Relaxed point defects in AlZr4N3 (P63/mmc)

Each is one defect in a periodic cell, named by the atoms that it adds and removes. Nearby atoms may have rearranged, and its site needn't be the most stable one. Unless it was free, the lattice is the bulk crystal's, which may come from another functional.

One interstitial P atom (Al14N42PZr56), relaxed in r2SCAN with the lattice free:
113
Lattice="6.4936 5.6236 0 1.6234 -8.4354 0 0 0 -24.9483" pbc="T T T"
Zr 1.641 -6.547 -23.603
Zr 3.259 -3.737 -23.603
Zr 6.509 -3.738 -23.609
Zr 1.641 -0.928 -23.598
Zr 4.886 -0.923 -23.598
Zr 3.26 1.885 -23.598
Zr 6.51 1.883 -23.603
N 1.639 -4.675 -22.327
N 4.888 -4.673 -22.334
N 3.263 -1.864 -22.329
N 6.509 -1.866 -22.334
N 1.637 0.948 -22.329
N 4.886 0.95 -22.329
N 6.507 3.762 -22.334
Zr 3.262 -5.613 -21.037
Zr 1.64 -2.8 -21.037
Zr 4.886 -2.802 -21.038
Zr 0.014 0.012 -21.038
Zr 3.262 0.011 -21.043
Zr 6.508 0.012 -21.037
Zr 4.887 2.824 -21.038
Al 1.636 -6.552 -18.719
Al 3.266 -3.739 -18.719
Al 6.509 -3.738 -18.719
Al 1.633 -0.923 -18.719
Al 4.886 -0.933 -18.719
Al 3.268 1.89 -18.719
Al 6.508 1.89 -18.719
Zr 3.262 -5.613 -16.401
Zr 1.64 -2.8 -16.401
Zr 4.886 -2.802 -16.4
Zr 0.014 0.012 -16.4
Zr 3.262 0.011 -16.395
Zr 6.508 0.012 -16.401
Zr 4.887 2.824 -16.4
N 1.639 -4.675 -15.111
N 4.888 -4.673 -15.104
N 3.263 -1.864 -15.109
N 6.509 -1.866 -15.104
N 1.637 0.948 -15.109
N 4.886 0.95 -15.109
N 6.507 3.762 -15.104
Zr 1.641 -6.547 -13.835
Zr 3.259 -3.737 -13.835
Zr 6.509 -3.738 -13.829
Zr 1.641 -0.928 -13.84
Zr 4.886 -0.923 -13.84
Zr 3.26 1.885 -13.84
Zr 6.51 1.883 -13.835
N 3.272 -5.612 -12.481
N 1.634 -2.792 -12.481
N 4.892 -2.805 -12.47
N 0.008 0.008 -12.47
N 3.262 0.011 -12.475
N 6.504 0.003 -12.481
N 4.886 2.831 -12.47
Zr 1.639 -4.675 -11.138
Zr 4.878 -4.683 -11.096
Zr 3.273 -1.874 -11.123
Zr 6.506 -1.853 -11.096
Zr 1.624 0.945 -11.123
Zr 4.89 0.963 -11.123
Zr 6.52 3.758 -11.096
N 1.621 -6.608 -9.852
N 3.322 -3.724 -9.852
N 1.617 -0.918 -9.851
N 4.89 -0.949 -9.851
N 3.28 1.902 -9.851
N 6.467 1.931 -9.852
N 6.509 -3.738 -9.844
Zr 3.224 -5.63 -8.624
Zr 1.674 -2.825 -8.624
Zr 3.262 0.011 -8.612
Zr 6.513 0.054 -8.624
Zr 4.917 -2.782 -8.42
Zr 0.015 -0.025 -8.42
Zr 4.854 2.842 -8.42
Al 1.639 -4.675 -6.245
Al 4.341 -4.732 -6.245
P 6.509 -3.738 -6.245
Al 3.069 -1.723 -6.245
Al 6.732 -1.363 -6.245
Al 4.861 0.711 -6.245
Al 1.856 1.046 -6.245
Al 6.831 3.318 -6.245
Zr 4.917 -2.782 -4.069
Zr 0.015 -0.025 -4.069
Zr 4.854 2.842 -4.069
Zr 3.224 -5.63 -3.865
Zr 1.674 -2.825 -3.865
Zr 3.262 0.011 -3.877
Zr 6.513 0.054 -3.865
N 1.621 -6.608 -2.637
N 3.322 -3.724 -2.637
N 6.509 -3.738 -2.645
N 1.617 -0.918 -2.639
N 4.89 -0.949 -2.639
N 3.28 1.902 -2.639
N 6.467 1.931 -2.637
Zr 1.639 -4.675 -1.352
Zr 4.878 -4.683 -1.393
Zr 3.273 -1.874 -1.366
Zr 6.506 -1.853 -1.393
Zr 1.624 0.945 -1.366
Zr 4.89 0.963 -1.366
Zr 6.52 3.758 -1.393
N 3.272 -5.612 -0.008
N 1.634 -2.792 -0.008
N 4.892 -2.805 -0.02
N 0.008 0.008 -0.02
N 3.262 0.011 -0.015
N 6.504 0.003 -0.008
N 4.886 2.831 -0.02

One interstitial Ag atom (AgAl14N42Zr56), relaxed in r2SCAN with the lattice free:
113
Lattice="8.117 -2.8117 0 1.6234 -8.4353 0 0 0 -25.0899" pbc="T T T"
Zr 6.486 -9.366 -23.766
Zr 1.627 -6.555 -23.755
Zr 4.871 -6.558 -23.755
Zr 8.118 -6.555 -23.782
Zr 3.252 -3.75 -23.766
Zr 6.499 -3.736 -23.766
Zr 1.623 -0.929 -23.754
N 8.121 -10.301 -22.499
N 3.248 -7.492 -22.477
N 6.465 -7.487 -22.508
N 1.635 -4.709 -22.509
N 4.872 -4.684 -22.5
N 8.138 -4.657 -22.508
N 3.244 -1.867 -22.499
Zr 9.728 -11.231 -21.163
Zr 4.869 -8.446 -21.162
Zr 8.068 -8.402 -21.238
Zr 3.264 -5.611 -21.164
Zr 6.543 -5.588 -21.239
Zr 1.625 -2.864 -21.237
Zr 4.871 -2.806 -21.195
Al 6.588 -9.453 -18.828
Ag 3.243 -7.493 -18.828
Al 8.108 -6.55 -18.828
Al 5.404 -6.467 -18.828
Al 1.296 -6.104 -18.828
Al 6.379 -3.773 -18.828
Al 3.281 -3.625 -18.828
Al 1.424 -1.44 -18.828
Zr 9.728 -11.231 -16.492
Zr 4.869 -8.446 -16.493
Zr 3.264 -5.611 -16.492
Zr 4.871 -2.806 -16.461
Zr 8.068 -8.402 -16.417
Zr 6.543 -5.588 -16.417
Zr 1.625 -2.864 -16.418
N 8.121 -10.301 -15.157
N 3.248 -7.492 -15.179
N 4.872 -4.684 -15.156
N 3.244 -1.867 -15.157
N 6.465 -7.487 -15.147
N 1.635 -4.709 -15.146
N 8.138 -4.657 -15.147
Zr 6.486 -9.366 -13.889
Zr 1.627 -6.555 -13.901
Zr 4.871 -6.558 -13.901
Zr 8.118 -6.555 -13.873
Zr 3.252 -3.75 -13.889
Zr 6.499 -3.736 -13.889
Zr 1.623 -0.929 -13.901
N 1.628 -8.428 -12.531
N 4.868 -8.427 -12.531
N 8.118 -8.434 -12.528
N 3.248 -5.621 -12.531
N 6.491 -5.615 -12.528
N 1.628 -2.804 -12.528
N 4.871 -2.806 -12.531
Zr 8.118 -10.303 -11.165
Zr 3.248 -7.492 -11.164
Zr 6.496 -7.492 -11.164
Zr 1.624 -4.68 -11.164
Zr 4.872 -4.681 -11.165
Zr 8.118 -4.681 -11.164
Zr 3.247 -1.869 -11.165
N 6.494 -9.366 -9.898
N 1.625 -6.555 -9.898
N 4.871 -6.555 -9.898
N 8.118 -6.555 -9.896
N 3.248 -3.744 -9.898
N 6.496 -3.742 -9.898
N 1.624 -0.931 -9.898
Zr 1.624 -8.43 -8.604
Zr 4.872 -8.43 -8.604
Zr 8.118 -8.43 -8.604
Zr 3.248 -5.616 -8.604
Zr 6.494 -5.617 -8.604
Zr 1.625 -2.806 -8.604
Zr 4.871 -2.806 -8.605
Al 8.116 -10.305 -6.283
Al 3.248 -7.492 -6.283
Al 6.494 -7.493 -6.283
Al 1.625 -4.681 -6.283
Al 4.871 -4.678 -6.283
Al 8.118 -4.679 -6.283
Al 3.25 -1.87 -6.283
Zr 1.624 -8.43 -3.962
Zr 4.872 -8.43 -3.962
Zr 8.118 -8.43 -3.962
Zr 3.248 -5.616 -3.962
Zr 6.494 -5.617 -3.962
Zr 1.625 -2.806 -3.962
Zr 4.871 -2.806 -3.961
N 6.494 -9.366 -2.667
N 1.625 -6.555 -2.667
N 4.871 -6.555 -2.667
N 8.118 -6.555 -2.669
N 3.248 -3.744 -2.667
N 6.496 -3.742 -2.667
N 1.624 -0.931 -2.667
Zr 8.118 -10.303 -1.401
Zr 3.248 -7.492 -1.402
Zr 6.496 -7.492 -1.402
Zr 1.624 -4.68 -1.402
Zr 4.872 -4.681 -1.401
Zr 8.118 -4.681 -1.402
Zr 3.247 -1.869 -1.401
N 1.628 -8.428 -0.035
N 4.868 -8.427 -0.035
N 8.118 -8.434 -0.038
N 3.248 -5.621 -0.035
N 6.491 -5.615 -0.038
N 1.628 -2.804 -0.038
N 4.871 -2.806 -0.035
